Relaxed point defects in Ag2HfF6 (P-62m)

Each is one defect in a periodic cell, named by the atoms that it adds and removes. Nearby atoms may have rearranged, and its site needn't be the most stable one. Unless it was free, the lattice is the bulk crystal's, which may come from another functional.

One F vacancy (Ag18F53Hf9, charge -1), relaxed in r2SCAN:
80
Lattice="0 0 -10.2325 0 -10.6404 0 -9.2148 -5.3202 0" pbc="T T T"
F -6.795 -9.411 -10.207
Ag -6.176 -7.055 -10.183
F -3.581 -6.459 -10.042
F -3.519 -4.103 -10.036
Ag -5.9 -4.333 -9.439
F -8.487 -7.117 -8.559
F -1.555 -6.997 -8.552
F -8.483 -14.167 -8.5
F -5.002 -12.328 -8.549
F -8.159 -10.642 -8.529
Hf -6.13 -10.644 -8.529
F -2.206 -10.64 -8.529
Hf -0.192 -10.642 -8.53
F -4.994 -8.965 -8.507
Hf -2.625 -5.323 -8.527
F -1.563 -3.643 -8.501
Ag -5.903 -6.325 -7.604
F -3.515 -6.542 -7.019
F -3.582 -4.185 -7.009
Ag -6.177 -3.595 -6.865
F -6.796 -11.874 -6.85
F -6.775 -9.448 -6.825
F -8.077 -5.359 -6.818
Ag -3.172 -1.831 -6.785
F -0.891 -1.227 -6.765
Ag -9.116 -12.51 -6.692
F -4.732 -10.679 -6.712
F -0.885 -9.444 -6.726
Ag -3.175 -8.879 -6.732
Ag -9.067 -8.789 -6.718
F -1.479 -5.333 -6.647
F -5.019 -5.423 -5.264
F -8.205 -14.229 -5.116
F -5.211 -12.483 -5.069
F -8.197 -10.673 -5.146
Hf -0.115 -10.664 -5.109
Hf -6.15 -10.633 -5.118
F -5.132 -8.847 -5.068
F -8.29 -7.107 -5.077
F -2.11 -7.146 -5.053
Hf -3.023 -5.335 -5.124
F -2.105 -3.515 -5.1
F -2.18 -10.694 -5.03
F -0.769 -9.42 -3.455
Ag -6.19 -7.07 -3.48
F -3.804 -4.15 -3.454
Ag -3.15 -12.437 -3.427
F -6.89 -11.843 -3.387
F -4.791 -10.642 -3.413
F -6.891 -9.439 -3.438
Ag -3.152 -8.849 -3.399
Ag -0.004 -7.121 -3.416
F -3.803 -6.493 -3.368
F -7.894 -5.325 -3.412
F -1.661 -5.323 -3.41
Ag -0.005 -3.526 -3.408
F -0.768 -1.225 -3.372
Ag -6.19 -3.575 -3.343
F -5.13 -12.436 -1.758
F -2.18 -10.592 -1.797
F -5.208 -8.803 -1.756
F -2.111 -3.498 -1.769
F -8.285 -14.182 -1.75
Hf -6.149 -10.651 -1.707
F -8.197 -10.611 -1.68
Hf -0.115 -10.623 -1.717
F -8.212 -7.061 -1.708
F -2.109 -7.13 -1.72
Hf -3.025 -5.309 -1.697
F -5.021 -5.223 -1.558
F -1.48 -5.31 -0.175
Ag -9.065 -12.496 -0.11
Ag -3.177 -12.408 -0.091
F -4.732 -10.609 -0.112
F -0.89 -9.415 -0.062
Ag -9.118 -8.777 -0.129
F -0.886 -1.199 -0.099
F -6.775 -11.836 -0.002
Ag -3.172 -8.813 -0.04
F -8.076 -5.286 -0.009

One Hf vacancy (Ag18F54Hf8, charge -4), relaxed in r2SCAN:
80
Lattice="0 0 -10.2325 0 -10.6404 0 -9.2148 -5.3202 0" pbc="T T T"
Ag -6.235 -14.198 -10.181
Ag -9.182 -12.497 -10.182
Ag -3.015 -12.342 -10.179
Ag -3.016 -8.937 -10.181
Ag -9.182 -8.783 -10.179
Ag -6.234 -7.08 -10.176
F -7.864 -13.614 -8.531
F -5.13 -12.396 -8.528
F -8.172 -10.641 -8.528
Hf -6.144 -10.639 -8.527
F -2.718 -10.637 -8.528
F -5.13 -8.882 -8.527
F -7.86 -7.673 -8.526
F -2.056 -7.076 -8.528
F -5.103 -5.319 -8.528
Hf -3.072 -5.319 -8.527
F -2.056 -3.563 -8.528
Ag -6.236 -14.198 -6.881
Ag -9.181 -12.498 -6.879
Ag -3.013 -12.342 -6.878
Ag -3.016 -8.937 -6.875
Ag -9.183 -8.782 -6.873
Ag -6.234 -7.081 -6.877
F -6.823 -11.819 -6.779
F -4.78 -10.64 -6.778
F -6.825 -9.46 -6.777
F -3.77 -6.528 -6.824
F -1.674 -5.319 -6.822
F -3.771 -4.109 -6.824
F -0.755 -9.33 -6.475
F -7.698 -5.319 -6.47
F -0.753 -1.303 -6.482
F -5.112 -12.425 -5.094
F -8.207 -10.643 -5.094
Hf -6.145 -10.64 -5.114
F -5.11 -8.853 -5.094
F -2.06 -7.078 -5.11
Hf -9.213 -5.32 -5.131
F -5.1 -5.32 -5.109
Hf -3.071 -5.319 -5.128
F -2.058 -3.561 -5.11
F -8.117 -14.052 -4.98
F -2.201 -10.641 -4.983
F -8.118 -7.229 -4.982
Ag -6.163 -14.196 -3.412
Ag -3.055 -12.402 -3.411
F -6.833 -11.834 -3.411
F -4.761 -10.639 -3.411
F -6.834 -9.444 -3.412
F -0.699 -9.433 -3.409
Ag -3.055 -8.878 -3.41
Ag -6.163 -7.083 -3.414
Ag 0 -7.114 -3.41
F -3.767 -6.524 -3.411
F -7.819 -5.321 -3.411
F -1.678 -5.32 -3.411
F -3.769 -4.113 -3.411
Ag -0.001 -3.526 -3.41
F -0.697 -1.207 -3.41
F -8.114 -14.055 -1.84
F -2.202 -10.642 -1.839
F -8.114 -7.226 -1.839
F -5.111 -12.424 -1.727
F -8.208 -10.64 -1.728
Hf -6.145 -10.639 -1.71
F -5.111 -8.853 -1.729
F -2.059 -7.078 -1.713
Hf -9.213 -5.321 -1.688
F -5.101 -5.32 -1.713
Hf -3.072 -5.319 -1.695
F -2.058 -3.562 -1.713
F -0.756 -9.331 -0.347
F -7.703 -5.32 -0.343
F -0.755 -1.308 -0.344
F -6.824 -11.817 -0.045
F -4.781 -10.638 -0.045
F -6.824 -9.459 -0.045
F -3.77 -6.528 0.001
F -1.675 -5.32 -0.001
F -3.772 -4.109 0

One Hf vacancy (Ag18F54Hf8, charge -3, atomic moments summing to 1 μB), loosely relaxed in r2SCAN:
80
Lattice="0 0 -10.2325 0 -10.6404 0 -9.2148 -5.3202 0" pbc="T T T"
Ag -6.248 -14.201 -10.17
Ag -9.179 -12.506 -10.177
Ag -3.005 -12.331 -10.168
Ag -3.007 -8.943 -10.175
Ag -9.179 -8.772 -10.171
Ag -6.245 -7.077 -10.169
F -3.773 -6.531 -10.223
F -1.671 -5.319 -10.225
F -3.774 -4.104 -10.223
F -7.857 -13.606 -8.53
F -5.123 -12.408 -8.528
F -8.183 -10.641 -8.527
Hf -6.143 -10.639 -8.527
F -2.727 -10.634 -8.527
F -5.122 -8.87 -8.527
F -7.851 -7.68 -8.525
F -2.05 -7.087 -8.528
F -5.114 -5.318 -8.527
Hf -3.07 -5.319 -8.527
F -2.05 -3.551 -8.528
Ag -6.244 -14.201 -6.883
Ag -9.177 -12.512 -6.887
Ag -3.005 -12.333 -6.884
Ag -3.006 -8.946 -6.884
Ag -9.18 -8.772 -6.881
Ag -6.244 -7.077 -6.884
F -6.825 -11.823 -6.79
F -4.776 -10.64 -6.789
F -6.826 -9.456 -6.788
F -3.772 -6.533 -6.833
F -1.669 -5.32 -6.831
F -3.773 -4.105 -6.832
F -0.759 -9.329 -6.506
F -7.697 -5.32 -6.502
F -0.756 -1.308 -6.509
F -5.113 -12.425 -5.107
F -8.207 -10.643 -5.107
Hf -6.145 -10.639 -5.112
Hf -0.002 -10.64 -5.138
F -5.11 -8.854 -5.107
F -2.058 -7.082 -5.122
F -5.103 -5.321 -5.122
Hf -3.069 -5.32 -5.127
F -2.057 -3.557 -5.122
F -8.124 -14.067 -5.002
F -2.187 -10.641 -5.002
F -8.125 -7.214 -5.003
Ag -6.163 -14.197 -3.412
F -6.833 -11.835 -3.411
F -4.761 -10.639 -3.411
F -6.834 -9.443 -3.412
F -0.697 -9.435 -3.41
Ag -3.054 -8.877 -3.411
Ag -6.162 -7.083 -3.413
Ag -0.002 -7.114 -3.411
F -3.767 -6.523 -3.411
F -7.822 -5.321 -3.412
F -1.679 -5.319 -3.411
F -3.769 -4.113 -3.412
Ag -0.002 -3.527 -3.41
Ag -3.055 -1.763 -3.411
F -0.696 -1.204 -3.411
F -8.121 -14.068 -1.82
F -2.188 -10.642 -1.819
F -8.123 -7.212 -1.819
F -5.112 -12.424 -1.714
F -8.207 -10.641 -1.716
Hf -6.145 -10.639 -1.711
Hf -0.001 -10.639 -1.683
F -5.111 -8.854 -1.716
F -2.059 -7.081 -1.701
F -5.105 -5.319 -1.701
Hf -3.071 -5.319 -1.696
F -2.058 -3.557 -1.701
F -0.758 -9.329 -0.317
F -7.698 -5.32 -0.316
F -0.757 -1.31 -0.314
F -6.825 -11.821 -0.033
F -4.776 -10.639 -0.033
F -6.826 -9.456 -0.033

One interstitial F atom (Ag18F55Hf9, charge -1), loosely relaxed in r2SCAN:
82
Lattice="0 0 -10.2325 0 -10.6404 0 -9.2148 -5.3202 0" pbc="T T T"
F -4.735 -10.563 -10.221
F -6.845 -9.4 -10.185
Ag -6.181 -7.074 -10.207
Ag -3.029 -8.811 -10.14
Ag -6.186 -14.145 -9.991
Ag -9.173 -12.388 -9.975
F -0.612 -9.473 -10.029
F -3.856 -6.506 -10.015
F -7.704 -5.354 -9.789
F -2.117 -10.834 -8.615
F -8.447 -7.332 -8.561
F -2.004 -3.557 -8.622
F -5.082 -12.362 -8.543
F -8.175 -10.655 -8.516
Hf -6.127 -10.601 -8.527
F -5.107 -8.813 -8.497
F -2.011 -7.058 -8.485
Hf -3.07 -5.278 -8.521
Hf -0.05 -0.12 -8.494
F -5.13 -5.172 -8.419
F -8.262 -14.188 -8.276
Ag -6.198 -14.193 -6.825
Ag -3.126 -12.399 -6.825
F -6.793 -11.822 -6.822
F -4.728 -10.59 -6.821
F -0.855 -9.596 -6.824
F -6.829 -9.412 -6.821
Ag -3.087 -8.823 -6.82
Ag -6.113 -7.1 -6.819
Ag -0.023 -7.129 -6.822
F -3.767 -6.484 -6.821
F -7.882 -5.535 -6.824
F -1.668 -5.296 -6.823
F -3.69 -4.042 -6.822
Ag -0.014 -3.619 -6.824
F -0.8 -1.313 -6.824
F -8.262 -14.19 -5.373
F -2.009 -7.057 -5.16
F -5.132 -5.17 -5.227
Hf -0.051 -0.119 -5.155
F -5.082 -12.363 -5.101
F -8.175 -10.657 -5.128
Hf -6.127 -10.601 -5.115
F -5.106 -8.813 -5.147
F -8.445 -7.33 -5.088
Hf -3.071 -5.277 -5.121
F -2.118 -10.836 -5.036
F -2.004 -3.556 -5.025
F -7.711 -5.351 -3.853
Ag -6.187 -14.146 -3.653
Ag -9.173 -12.384 -3.669
F -0.618 -9.471 -3.623
F -3.859 -6.507 -3.633
F -6.846 -9.399 -3.46
Ag -3.03 -8.811 -3.508
F -6.799 -11.796 -3.396
F -4.734 -10.564 -3.423
Ag -6.183 -7.071 -3.44
F -3.808 -4.098 -3.384
Ag -3.045 -12.368 -3.277
F -1.732 -5.371 -3.322
Ag -0.02 -3.492 -3.24
F -0.661 -1.136 -3.207
Hf -9.209 -15.664 -1.712
F -7.414 -14.753 -1.704
F -5.055 -12.332 -1.705
Hf -6.124 -10.584 -1.707
F -8.165 -10.544 -1.706
F -2.086 -10.295 -1.708
F -5.176 -8.807 -1.706
F -0.224 -8.244 -1.709
F -2.541 -7.185 -1.707
F -7.959 -6.696 -1.707
F -5.11 -5.49 -1.707
Hf -3.149 -5.314 -1.709
F -2.066 -3.501 -1.706
Ag -0.02 -3.493 -0.175
F -0.658 -1.134 -0.211
Ag -3.045 -12.368 -0.137
F -1.733 -5.372 -0.091
F -6.8 -11.795 -0.015
F -3.806 -4.1 -0.029

One interstitial Ag atom (Ag19F54Hf9, charge +1), loosely relaxed in r2SCAN:
82
Lattice="0 0 -10.2325 0 -10.6404 0 -9.2148 -5.3202 0" pbc="T T T"
F -6.738 -9.394 -10.22
Ag -3.038 -8.891 -10.156
Ag -6.137 -7.096 -10.219
F -3.823 -6.513 -10.181
F -0.614 -9.407 -10.138
Ag -9.033 -12.58 -9.362
F -5.206 -12.453 -8.613
F -8.175 -10.551 -8.564
Hf -6.105 -10.624 -8.56
F -8.211 -7.206 -8.615
Hf -9.178 -5.428 -8.55
F -2.016 -3.588 -8.585
F -7.953 -14.402 -8.493
F -2.022 -10.702 -8.524
F -5.014 -8.894 -8.513
F -2.056 -7.118 -8.521
F -5.128 -5.275 -8.491
Hf -3.087 -5.322 -8.541
F -6.893 -11.843 -6.861
F -4.737 -10.733 -6.873
F -0.605 -9.46 -6.875
Ag -3.024 -8.92 -6.866
Ag -3.055 -1.803 -6.865
F -0.691 -1.277 -6.851
F -6.779 -9.435 -6.844
Ag -9.193 -8.899 -6.834
Ag -6.078 -7.13 -6.823
Ag -0.038 -7.069 -6.762
F -3.749 -6.519 -6.824
F -7.808 -5.509 -6.837
F -1.654 -5.338 -6.836
F -3.706 -4.101 -6.827
Ag -6.093 -3.572 -6.837
F -8.014 -14.347 -5.218
F -2.023 -10.674 -5.197
Hf -6.091 -10.633 -5.157
F -4.973 -8.918 -5.209
Hf -9.189 -5.41 -5.158
F -5.131 -5.268 -5.162
F -5.174 -12.45 -5.12
F -8.168 -10.588 -5.14
F -8.229 -7.203 -5.081
F -2.037 -7.109 -5.134
Hf -3.084 -5.323 -5.12
F -2.005 -3.595 -5.076
Ag -9.043 -12.559 -4.12
F -4.7 -10.671 -3.453
F -6.72 -9.392 -3.516
F -0.634 -9.411 -3.545
Ag -3.043 -8.886 -3.518
Ag -6.141 -7.092 -3.477
F -3.821 -6.512 -3.485
Ag -6.142 -14.174 -3.391
F -6.862 -11.791 -3.374
F -7.816 -5.365 -3.409
F -3.778 -4.122 -3.417
Ag -0.02 -3.543 -3.44
Ag -3.064 -1.797 -3.414
F -0.736 -1.183 -3.419
F -1.685 -5.407 -3.336
F -8.099 -10.308 -1.763
F -8.199 -14.182 -1.738
F -5.091 -12.402 -1.731
Hf -6.049 -10.575 -1.745
F -1.996 -10.487 -1.724
F -5.017 -8.848 -1.741
F -8.242 -7.159 -1.75
F -2.335 -7.237 -1.713
Hf -9.196 -5.348 -1.738
F -5.18 -5.33 -1.721
Hf -3.151 -5.326 -1.713
F -2.092 -3.56 -1.712
Ag -0.149 -6.806 -1.628
Ag -6.144 -14.17 -0.085
F -6.895 -11.78 -0.115
F -7.81 -5.378 -0.084
F -1.688 -5.408 -0.078
F -0.721 -1.192 -0.059
F -4.713 -10.664 -0.018
F -3.785 -4.124 -0.013
Ag -0.021 -3.544 -0.037
Ag -3.065 -1.796 -0.037

One interstitial Hf atom (Ag18F54Hf10, charge +4), loosely relaxed in r2SCAN:
82
Lattice="0 0 -10.2325 0 -10.6404 0 -9.2148 -5.3202 0" pbc="T T T"
F -4.767 -10.657 -10.196
F -3.792 -6.467 -10.175
Ag -3.141 -12.449 -10.086
F -6.802 -11.869 -10.098
F -0.804 -1.123 -10.124
Ag -3.218 -8.89 -10.007
Ag -8.93 -12.382 -9.385
F -1.871 -3.819 -8.703
F -8.048 -14.323 -8.618
F -5.263 -8.753 -8.631
F -8.098 -7.121 -8.628
F -2.033 -7.043 -8.572
Hf -6.125 -10.575 -8.508
F -8.187 -10.42 -8.525
F -1.855 -10.341 -8.55
Hf -9.092 -5.395 -8.482
Hf -3.165 -5.329 -8.475
F -5.182 -5.188 -8.49
F -5.042 -12.337 -8.402
Ag -6.106 -14.095 -6.823
Ag -3.071 -12.278 -6.819
F -6.922 -11.787 -6.822
F -4.729 -10.473 -6.82
F -6.826 -9.394 -6.822
F -0.459 -9.406 -6.819
Ag -2.954 -8.849 -6.824
Ag -6.121 -7.139 -6.821
Ag -0.158 -7.081 -6.827
F -3.816 -6.534 -6.826
F -7.734 -5.422 -6.821
F -1.724 -5.369 -6.826
F -3.674 -4.03 -6.827
Ag -0.02 -3.565 -6.823
F -0.685 -1.22 -6.823
F -5.042 -12.338 -5.241
Hf -9.094 -5.397 -5.159
Hf -3.164 -5.328 -5.177
F -5.181 -5.188 -5.161
Hf -6.126 -10.576 -5.136
F -8.188 -10.419 -5.118
F -1.859 -10.349 -5.096
F -2.032 -7.042 -5.081
F -8.044 -14.328 -5.022
F -5.264 -8.753 -5.012
F -8.101 -7.124 -5.016
F -1.871 -3.819 -4.949
Ag -8.93 -12.387 -4.264
Ag -3.141 -12.449 -3.556
Ag -3.217 -8.891 -3.644
F -6.803 -11.869 -3.544
F -3.791 -6.466 -3.477
F -0.805 -1.125 -3.519
F -4.767 -10.656 -3.448
F -3.661 -4.162 -3.4
Ag -6.067 -3.551 -3.407
Ag -0.054 -3.6 -3.356
Ag -6.219 -7.13 -3.254
F -6.92 -9.495 -3.208
F -8.017 -5.232 -3.19
F -1.37 -5.825 -2.953
F -0.787 -8.996 -2.948
F -7.982 -13.592 -1.707
F -5.108 -12.455 -1.706
F -8.319 -11.104 -1.705
F -2.221 -10.875 -1.705
Hf -6.077 -10.681 -1.706
F -5.022 -8.934 -1.706
F -2.539 -7.502 -1.71
F -8.473 -7.264 -1.704
Hf -0.497 -7.304 -1.709
Hf -3.184 -5.353 -1.709
F -5.206 -5.297 -1.709
F -2.014 -3.702 -1.709
Hf -0.239 -0.189 -1.707
F -0.787 -8.994 -0.469
F -1.372 -5.825 -0.465
F -6.919 -9.495 -0.203
Ag -6.219 -7.128 -0.156
F -8.019 -5.228 -0.219
Ag -0.053 -3.6 -0.058
F -3.661 -4.162 -0.019
Ag -6.068 -3.55 -0.005

One interstitial Hf atom (Ag18F54Hf10, charge +3, atomic moments summing to 0.8 μB), loosely relaxed in r2SCAN:
82
Lattice="0 0 -10.2325 0 -10.6404 0 -9.2148 -5.3202 0" pbc="T T T"
F -4.731 -10.622 -10.178
F -3.826 -6.447 -10.196
F -3.696 -4.138 -10.221
F -6.746 -11.834 -10.127
F -0.802 -1.168 -10.095
Ag -3.138 -12.446 -10.043
Ag -3.177 -8.862 -10.008
Ag -8.919 -12.392 -9.402
F -1.886 -3.798 -8.685
F -8.019 -14.363 -8.613
F -5.24 -8.732 -8.628
F -8.093 -7.145 -8.62
F -2.096 -7.04 -8.571
Hf -6.107 -10.552 -8.511
F -8.159 -10.426 -8.522
F -1.853 -10.358 -8.531
Hf -9.082 -5.419 -8.494
Hf -3.182 -5.317 -8.487
F -5.198 -5.183 -8.484
F -5.035 -12.323 -8.396
Ag -6.12 -14.091 -6.824
Ag -3.059 -12.278 -6.818
F -6.89 -11.766 -6.821
F -4.706 -10.455 -6.82
F -6.808 -9.377 -6.821
F -0.444 -9.426 -6.818
Ag -2.936 -8.83 -6.822
Ag -6.119 -7.133 -6.822
Ag -0.219 -7.108 -6.825
F -3.833 -6.509 -6.826
F -7.739 -5.45 -6.822
F -1.735 -5.364 -6.826
F -3.688 -4.022 -6.825
Ag -0.01 -3.587 -6.824
F -0.679 -1.24 -6.823
F -5.037 -12.325 -5.246
Hf -3.182 -5.317 -5.164
F -5.198 -5.183 -5.167
Hf -6.108 -10.552 -5.13
F -8.16 -10.427 -5.121
F -1.856 -10.368 -5.114
F -2.094 -7.038 -5.078
Hf -9.082 -5.421 -5.147
F -8.011 -14.368 -5.03
F -5.243 -8.731 -5.015
F -8.096 -7.146 -5.026
F -1.884 -3.8 -4.967
Ag -8.916 -12.398 -4.249
Ag -3.139 -12.446 -3.6
Ag -3.176 -8.863 -3.644
F -6.746 -11.834 -3.516
F -4.73 -10.622 -3.466
F -3.824 -6.448 -3.455
F -0.802 -1.17 -3.547
F -3.695 -4.137 -3.432
Ag -6.094 -3.544 -3.386
Ag -0.063 -3.641 -3.339
F -6.9 -9.472 -3.21
Ag -6.219 -7.122 -3.223
F -8.008 -5.291 -3.187
F -0.792 -9.159 -2.911
F -1.465 -5.7 -2.93
F -7.947 -13.602 -1.708
F -5.06 -12.423 -1.705
F -8.311 -11.075 -1.706
F -2.249 -11.025 -1.705
Hf -6.055 -10.671 -1.707
F -5.003 -8.928 -1.705
F -2.509 -7.493 -1.71
F -8.484 -7.313 -1.704
Hf -0.465 -7.306 -1.709
F -5.224 -5.26 -1.709
Hf -3.186 -5.301 -1.711
F -2.107 -3.579 -1.709
Hf -0.272 -0.234 -1.706
F -0.793 -9.154 -0.508
F -1.47 -5.699 -0.484
F -6.899 -9.473 -0.2
Ag -6.219 -7.122 -0.188
F -8.009 -5.287 -0.223
Ag -0.063 -3.641 -0.074
Ag -6.097 -3.543 -0.027

F in place of one Ag atom (Ag17F55Hf9, charge -2), loosely relaxed in r2SCAN:
81
Lattice="0 0 -10.2325 0 -10.6404 0 -9.2148 -5.3202 0" pbc="T T T"
Ag -6.328 -14.081 -10.226
F -6.702 -11.68 -10.211
F -0.64 -9.657 -10.22
F -6.641 -9.322 -10.222
Ag -6.152 -7.092 -10.229
F -3.962 -6.436 -10.225
F -7.839 -5.555 -10.208
F -1.877 -5.32 -10.218
F -8.021 -14.47 -8.512
F -5.037 -12.365 -8.518
F -2.057 -10.756 -8.519
Hf -6.031 -10.568 -8.523
F -8.056 -10.339 -8.532
F -4.956 -8.845 -8.455
F -8.266 -7.267 -8.463
F -2.385 -7.144 -8.524
Hf -3.201 -5.278 -8.529
F -5.235 -5.207 -8.471
F -2.144 -3.523 -8.531
Hf -0.007 -0.15 -8.519
Ag -0.012 -7.086 -8.141
F -6.842 -11.766 -6.898
F -0.641 -9.499 -6.885
F -1.762 -5.374 -6.895
Ag -6.242 -14.151 -6.788
F -4.686 -10.66 -6.756
F -6.722 -9.375 -6.774
Ag -2.998 -8.833 -6.777
F -3.9 -6.463 -6.779
F -7.836 -5.485 -6.772
F -3.806 -4.065 -6.774
Ag -0.01 -3.655 -6.787
Ag -3.084 -1.789 -6.757
F -0.756 -1.278 -6.766
Ag -6.153 -7.104 -6.708
F -8.135 -14.303 -5.118
F -5.228 -12.461 -5.109
Hf -6.144 -10.622 -5.109
F -2.041 -10.564 -5.1
F -8.148 -10.546 -5.118
F -5.011 -8.87 -5.103
F -8.269 -7.229 -5.112
F -2.176 -7.116 -5.122
Hf -9.204 -5.361 -5.115
Hf -3.107 -5.34 -5.113
F -5.189 -5.226 -5.108
F -1.992 -3.62 -5.114
F -6.732 -9.379 -3.45
Ag -6.149 -7.106 -3.499
F -3.888 -6.471 -3.456
F -7.834 -5.482 -3.47
Ag -6.235 -14.157 -3.434
F -4.693 -10.667 -3.447
Ag -2.998 -8.836 -3.437
F -3.797 -4.065 -3.439
Ag -0.007 -3.654 -3.434
Ag -3.082 -1.789 -3.431
F -0.749 -1.275 -3.438
F -6.852 -11.768 -3.337
F -0.626 -9.491 -3.338
F -1.754 -5.38 -3.349
Ag 0 -7.104 -2.35
F -4.977 -8.835 -1.771
F -8.226 -7.247 -1.759
F -5.231 -5.241 -1.765
F -7.996 -14.496 -1.707
F -5.074 -12.382 -1.7
F -2.054 -10.726 -1.71
Hf -6.042 -10.567 -1.692
F -8.055 -10.345 -1.685
F -2.377 -7.139 -1.7
Hf -9.209 -5.469 -1.694
Hf -3.195 -5.287 -1.699
F -2.108 -3.544 -1.699
F -9.143 -12.501 -0.129
F -4.592 -10.562 -0.008
Ag -2.916 -8.805 -0.006
F -3.923 -4.045 -0.014
Ag -0.021 -3.728 -0.001
Ag -3.085 -1.792 -0.012
F -0.715 -1.399 -0.012

F in place of one Ag atom (Ag17F55Hf9, charge -1, atomic moments summing to 1 μB), loosely relaxed in r2SCAN:
81
Lattice="0 0 -10.2325 0 -10.6404 0 -9.2148 -5.3202 0" pbc="T T T"
Ag -6.233 -14.138 -10.227
F -6.747 -11.745 -10.215
F -0.652 -9.591 -10.219
F -6.7 -9.358 -10.221
Ag -6.15 -7.104 -10.227
F -3.921 -6.464 -10.224
F -7.823 -5.5 -10.215
F -1.835 -5.311 -10.218
F -8.128 -10.425 -8.551
F -8.046 -14.371 -8.543
F -5.05 -12.384 -8.514
F -2.056 -10.736 -8.519
Hf -6.061 -10.604 -8.531
F -4.981 -8.878 -8.473
F -8.267 -7.237 -8.474
F -2.284 -7.163 -8.548
Hf -3.166 -5.285 -8.533
F -5.204 -5.214 -8.479
F -2.128 -3.522 -8.519
Hf -0.011 -0.119 -8.53
Ag -0.007 -7.099 -8.226
F -6.889 -11.801 -6.914
F -0.638 -9.446 -6.906
F -1.714 -5.401 -6.911
Ag -6.193 -14.17 -6.784
F -4.728 -10.68 -6.757
F -6.766 -9.403 -6.819
Ag -3.035 -8.862 -6.778
F -3.853 -6.492 -6.819
F -7.832 -5.428 -6.819
F -3.769 -4.093 -6.766
Ag -0.015 -3.61 -6.782
F -0.741 -1.232 -6.762
Ag -6.15 -7.106 -6.749
Ag -3.079 -1.789 -6.749
F -8.119 -14.277 -5.118
F -5.266 -12.468 -5.109
Hf -6.183 -10.634 -5.113
F -8.177 -10.545 -5.117
F -2.026 -10.525 -5.104
F -5.086 -8.874 -5.11
F -8.218 -7.151 -5.111
F -2.161 -7.145 -5.118
Hf -3.079 -5.369 -5.114
Hf -9.192 -5.321 -5.112
F -5.153 -5.297 -5.111
F -1.959 -3.652 -5.111
F -4.737 -10.686 -3.454
Ag -6.151 -7.107 -3.467
Ag -3.077 -1.788 -3.454
Ag -6.187 -14.177 -3.442
F -6.773 -9.407 -3.414
Ag -3.043 -8.864 -3.446
F -3.848 -6.496 -3.418
F -7.83 -5.42 -3.418
F -3.762 -4.095 -3.449
Ag -0.011 -3.603 -3.442
F -0.737 -1.226 -3.446
F -6.904 -11.806 -3.318
F -0.63 -9.429 -3.319
F -1.704 -5.408 -3.326
Ag -0.004 -7.105 -2.208
F -5.005 -8.869 -1.756
F -5.201 -5.243 -1.753
F -8.033 -14.382 -1.677
F -5.08 -12.399 -1.707
F -2.053 -10.709 -1.709
Hf -6.074 -10.604 -1.69
F -8.126 -10.424 -1.673
F -8.235 -7.217 -1.75
F -2.286 -7.16 -1.681
Hf -3.161 -5.295 -1.693
F -2.101 -3.54 -1.709
Hf -0.001 -0.11 -1.69
F -0.003 -7.109 -0.094
F -4.642 -10.601 -0.007
Ag -2.984 -8.844 -0.007
F -3.881 -4.06 -0.01
Ag -0.021 -3.659 -0.003
Ag -3.076 -1.789 -0.009
F -0.711 -1.346 -0.01

F in place of one Hf atom (Ag18F55Hf8, charge -3), loosely relaxed in r2SCAN:
81
Lattice="0 0 -10.2325 0 -10.6404 0 -9.2148 -5.3202 0" pbc="T T T"
Ag -6.268 -14.205 -10.154
Ag -9.175 -12.521 -10.173
Ag -2.997 -12.319 -10.15
Ag -3.007 -8.959 -10.184
Ag -9.171 -8.766 -10.175
Ag -6.258 -7.088 -10.176
F -3.774 -6.533 -10.222
F -1.669 -5.32 -10.22
F -3.776 -4.104 -10.219
F -7.814 -13.51 -8.526
F -5.122 -12.415 -8.524
F -8.192 -10.642 -8.53
Hf -6.147 -10.64 -8.528
F -2.81 -10.634 -8.522
F -5.122 -8.869 -8.53
F -7.807 -7.773 -8.535
F -2.052 -7.094 -8.528
F -9.128 -5.354 -8.528
F -5.118 -5.323 -8.529
Hf -3.072 -5.322 -8.527
F -2.05 -3.549 -8.528
Ag -6.261 -14.197 -6.886
Ag -9.174 -12.522 -6.885
Ag -3.01 -12.322 -6.874
Ag -3.001 -8.96 -6.886
Ag -9.174 -8.759 -6.896
Ag -6.262 -7.081 -6.895
F -6.827 -11.818 -6.787
F -4.784 -10.638 -6.787
F -6.828 -9.461 -6.788
F -3.774 -6.536 -6.835
F -1.668 -5.322 -6.836
F -3.775 -4.107 -6.836
F -0.781 -9.291 -6.416
F -7.626 -5.318 -6.372
F -0.785 -1.351 -6.4
Hf -9.214 -15.95 -5.118
F -5.114 -12.427 -5.113
F -8.211 -10.64 -5.11
Hf -6.148 -10.638 -5.108
F -5.116 -8.851 -5.111
F -2.057 -7.081 -5.128
F -5.098 -5.32 -5.124
Hf -3.07 -5.324 -5.12
F -2.059 -3.562 -5.128
F -8.115 -14.024 -4.977
F -2.229 -10.635 -4.983
F -8.114 -7.25 -4.982
F -6.833 -11.836 -3.414
F -4.764 -10.642 -3.413
F -6.834 -9.447 -3.409
F -0.701 -9.44 -3.407
Ag -3.061 -8.872 -3.409
Ag -6.159 -7.083 -3.413
Ag -0.008 -7.11 -3.41
F -3.767 -6.529 -3.412
F -7.827 -5.321 -3.415
F -1.675 -5.321 -3.412
F -3.769 -4.111 -3.412
Ag -6.161 -3.56 -3.415
Ag -0.007 -3.534 -3.415
Ag -3.062 -1.768 -3.413
F -0.7 -1.199 -3.418
F -8.112 -7.256 -1.853
F -8.113 -14.033 -1.842
F -2.226 -10.643 -1.84
F -5.114 -12.431 -1.714
F -8.21 -10.65 -1.713
Hf -6.146 -10.645 -1.715
F -5.109 -8.858 -1.711
F -2.057 -7.078 -1.695
Hf -9.21 -5.325 -1.707
F -5.099 -5.32 -1.7
Hf -3.072 -5.319 -1.705
F -2.058 -3.562 -1.695
F -7.626 -5.327 -0.452
F -0.78 -9.298 -0.41
F -0.783 -1.359 -0.424
F -6.824 -11.824 -0.035
F -4.781 -10.646 -0.035
F -6.826 -9.466 -0.039
